Relaxed structures: FeSn with Ni on 2 of 12 Fe sites

The cell and atoms relaxed within their starting symmetry. The learned potential PET-MAD chose the sites of any additives.

The crystal (Fe5NiSn6), relaxed in r2SCAN:
{"group": "Immm", "cell": {"a": 5.266, "b": 8.957, "c": 9.288}, "sites": [["Fe", "2c", 0, 0, 0.5], ["Fe", "8m", 0.242, 0, 0.2543], ["Ni", "2b", 0, 0.5, 0.5], ["Sn", "2a", 0, 0, 0], ["Sn", "2d", 0, 0.5, 0], ["Sn", "8l", 0, 0.2543, 0.3342]]}
